Relaxed structures: Pm-3m Ba3SnO(100) on Fm-3m Cu(100)

2 cells of Ba3SnO(100) on 9 of Cu(100), with [01-1] along [011]; the film is strained by −1.5% and −1.5% in the plane and +1.3% along its normal. The learned potential PET-MAD placed the film on the substrate, for up to three pairs of terminations. DFT then relaxed up to 6 Å on each side of the interface, with the rest of the substrate held and the rest of the film rigid, and the same atoms of each slab alone.

The interface (18 Ba, 63 Cu, 6 O and 6 Sn atoms), relaxed in r2SCAN+rVV10:
93
Lattice="7.5718 0 0 0 7.5718 0 0 0 40.32" pbc="T T F"
Cu 0 2.523 6.818
Cu 2.524 2.523 6.818
Cu 5.048 2.523 6.818
Cu 0 5.047 6.818
Cu 2.524 5.047 6.818
Cu 5.048 5.047 6.818
Cu 0 7.57 6.818
Cu 2.524 7.57 6.818
Cu 5.048 7.57 6.818
Cu 1.261 1.261 8.536
Cu 3.785 1.261 8.536
Cu 6.309 1.261 8.536
Cu 1.261 3.784 8.536
Cu 3.785 3.784 8.536
Cu 6.309 3.784 8.536
Cu 1.261 6.308 8.536
Cu 3.785 6.308 8.536
Cu 6.309 6.308 8.536
Cu 0.001 0.001 10.314
Cu 2.525 0.001 10.314
Cu 5.048 0.001 10.314
Cu 0.001 2.525 10.314
Cu 2.525 2.525 10.314
Cu 5.048 2.525 10.314
Cu 0.001 5.049 10.314
Cu 2.525 5.049 10.314
Cu 5.048 5.049 10.314
Cu 1.262 1.262 12.068
Cu 3.786 1.262 12.068
Cu 6.31 1.262 12.068
Cu 1.262 3.786 12.068
Cu 3.786 3.786 12.068
Cu 6.31 3.786 12.068
Cu 1.262 6.31 12.068
Cu 3.786 6.31 12.068
Cu 6.31 6.31 12.068
Cu 2.524 0.001 13.867
Cu 5.044 0.013 13.858
Cu 7.546 0.025 13.863
Cu 2.536 2.52 13.858
Cu 5.049 2.525 13.856
Cu 7.56 2.529 13.858
Cu 0.001 5.049 13.869
Cu 2.549 5.023 13.863
Cu 5.053 5.036 13.858
Cu 1.26 1.302 15.625
Cu 1.266 3.746 15.627
Cu 1.262 6.31 15.567
Cu 3.826 6.309 15.624
Cu 6.269 6.313 15.627
Cu 3.762 1.239 15.687
Cu 6.215 1.359 15.69
Cu 3.883 3.692 15.69
Cu 6.339 3.814 15.691
Cu 7.513 0.06 17.143
Cu 2.585 4.99 17.143
Cu 2.518 2.407 17.49
Cu 0.015 2.635 17.488
Cu 5.161 5.064 17.487
Cu 0.143 5.189 17.473
Cu 2.383 7.433 17.465
Cu 4.928 7.566 17.489
Cu 5.059 2.536 17.697
Sn 3.416 0.896 19.683
Sn 6.695 4.171 19.699
Ba 7.104 0.416 19.834
Ba 2.943 4.588 19.833
Ba 5.158 2.643 22.444
Ba 1.413 2.23 22.489
Ba 4.743 6.472 22.496
O 6.893 0.534 22.589
O 3.049 4.378 22.589
Ba 0.92 5.977 22.668
Sn 3.076 0.56 25.277
Ba 6.86 0.561 25.277
Ba 3.075 4.347 25.277
Sn 6.862 4.346 25.277
O 6.862 0.561 28.032
Ba 1.184 2.453 28.029
Ba 4.967 2.453 28.031
O 3.076 4.347 28.032
Ba 1.181 6.239 28.031
Ba 4.97 6.239 28.029
Ba 6.857 0.556 30.781
Ba 3.071 4.342 30.781
Sn 3.077 0.558 30.956
Sn 6.863 4.344 30.956
O 6.862 0.556 33.351
O 3.076 4.342 33.351
Ba 1.184 2.441 33.549
Ba 4.967 2.447 33.548
Ba 1.181 6.233 33.548
Ba 4.97 6.227 33.549

The strained slab of Pm-3m Ba3SnO(100) alone (18 Ba, 6 O and 6 Sn atoms), relaxed in r2SCAN+rVV10:
30
Lattice="7.5718 0 0 0 7.5718 0 0 0 28" pbc="T T F"
Ba 6.864 0.573 7.106
Ba 3.078 4.358 7.106
Sn 3.078 0.572 7.611
Sn 6.864 4.358 7.611
O 6.864 0.572 9.888
O 3.078 4.358 9.888
Ba 1.186 2.465 9.97
Ba 4.971 2.465 9.969
Ba 1.185 6.251 9.969
Ba 4.971 6.251 9.969
Sn 3.079 0.572 12.723
Ba 6.863 0.573 12.723
Ba 3.077 4.358 12.723
Sn 6.864 4.357 12.723
O 6.864 0.573 15.477
Ba 1.186 2.464 15.475
Ba 4.97 2.464 15.477
O 3.078 4.359 15.477
Ba 1.184 6.25 15.477
Ba 4.972 6.25 15.475
Ba 6.859 0.567 18.227
Ba 3.073 4.353 18.227
Sn 3.079 0.569 18.402
Sn 6.865 4.355 18.402
O 6.864 0.567 20.797
O 3.078 4.353 20.797
Ba 1.186 2.453 20.995
Ba 4.969 2.458 20.994
Ba 1.183 6.244 20.994
Ba 4.972 6.238 20.995

The interface (18 Ba, 63 Cu, 6 O and 6 Sn atoms), relaxed in r2SCAN+rVV10:
93
Lattice="7.5718 0 0 0 7.5718 0 0 0 40.96" pbc="T T F"
Cu 0 2.523 6.728
Cu 2.524 2.523 6.728
Cu 5.048 2.523 6.728
Cu 0 5.047 6.728
Cu 2.524 5.047 6.728
Cu 5.048 5.047 6.728
Cu 0 7.57 6.728
Cu 2.524 7.57 6.728
Cu 5.048 7.57 6.728
Cu 1.261 1.261 8.445
Cu 3.785 1.261 8.445
Cu 6.309 1.261 8.445
Cu 1.261 3.784 8.445
Cu 3.785 3.784 8.445
Cu 6.309 3.784 8.445
Cu 1.261 6.308 8.445
Cu 3.785 6.308 8.445
Cu 6.309 6.308 8.445
Cu 0.001 0.001 10.223
Cu 2.525 0.001 10.223
Cu 5.048 0.001 10.223
Cu 0.001 2.525 10.223
Cu 2.525 2.525 10.223
Cu 5.048 2.525 10.223
Cu 0.001 5.049 10.223
Cu 2.525 5.049 10.223
Cu 5.048 5.049 10.223
Cu 1.262 1.262 11.977
Cu 3.786 1.262 11.977
Cu 6.31 1.262 11.977
Cu 1.262 3.786 11.977
Cu 3.786 3.786 11.977
Cu 6.31 3.786 11.977
Cu 1.262 6.31 11.977
Cu 3.786 6.31 11.977
Cu 6.31 6.31 11.977
Cu 0.002 0.004 13.761
Cu 2.531 0.005 13.768
Cu 5.04 0.004 13.765
Cu 0.003 2.529 13.768
Cu 2.53 2.528 13.766
Cu 5.037 2.531 13.774
Cu 0.002 5.04 13.764
Cu 2.532 5.037 13.772
Cu 5.041 5.041 13.765
Cu 1.275 1.274 15.533
Cu 6.298 1.277 15.514
Cu 6.298 3.786 15.544
Cu 1.277 6.301 15.504
Cu 3.789 6.302 15.544
Cu 6.304 6.305 15.508
Cu 3.778 1.277 15.565
Cu 1.276 3.776 15.557
Cu 3.781 3.779 15.593
Cu 5.068 0.012 17.245
Cu 0.015 5.067 17.234
Cu 0.003 7.569 17.189
Cu 7.545 2.513 17.271
Cu 2.513 5.064 17.333
Cu 5.07 5.069 17.29
Cu 2.511 7.545 17.274
Cu 2.5 2.505 17.351
Cu 5.06 2.52 17.36
Ba 0.126 0.261 20.21
Ba 3.914 0.287 20.224
Ba 0.097 4.044 20.218
Ba 3.886 4.071 20.243
O 2.005 2.175 20.598
O 5.787 5.958 20.614
Sn 5.791 2.169 22.996
Sn 2.005 5.956 22.997
Ba 1.998 2.164 23.055
Ba 5.799 5.96 23.059
Ba 0.112 0.276 25.82
Ba 3.896 0.276 25.822
O 2.005 2.171 25.822
Ba 0.11 4.062 25.822
Ba 3.898 4.062 25.82
O 5.79 5.956 25.822
Ba 2.003 2.17 28.575
Sn 5.791 2.17 28.575
Sn 2.005 5.955 28.575
Ba 5.789 5.956 28.575
Ba 0.115 0.276 31.318
Ba 3.897 0.278 31.317
Ba 0.112 4.064 31.317
Ba 3.901 4.062 31.318
O 2.001 2.169 31.465
O 5.787 5.955 31.465
Sn 5.788 2.167 33.802
Sn 2.002 5.953 33.802
Ba 2.002 2.167 34.273
Ba 5.788 5.953 34.273

The strained slab of Pm-3m Ba3SnO(100) alone (18 Ba, 6 O and 6 Sn atoms), relaxed in r2SCAN+rVV10:
30
Lattice="7.5718 0 0 0 7.5718 0 0 0 28" pbc="T T F"
Ba 0.116 0.282 6.982
Ba 3.901 0.284 6.986
Ba 0.115 4.069 6.986
Ba 3.902 4.068 6.982
O 2.008 2.176 7.204
O 5.794 5.962 7.204
Sn 5.794 2.177 9.653
Sn 2.008 5.963 9.653
Ba 2.007 2.178 9.776
Ba 5.793 5.964 9.776
Ba 0.116 0.286 12.533
Ba 3.899 0.286 12.535
O 2.008 2.181 12.536
Ba 0.113 4.072 12.535
Ba 3.901 4.072 12.533
O 5.794 5.966 12.536
Ba 2.007 2.18 15.288
Sn 5.794 2.179 15.288
Sn 2.008 5.965 15.288
Ba 5.793 5.966 15.288
Ba 0.118 0.286 18.032
Ba 3.901 0.288 18.03
Ba 0.115 4.074 18.03
Ba 3.904 4.072 18.032
O 2.004 2.179 18.178
O 5.79 5.965 18.178
Sn 5.791 2.177 20.515
Sn 2.005 5.963 20.515
Ba 2.005 2.177 20.986
Ba 5.791 5.963 20.986
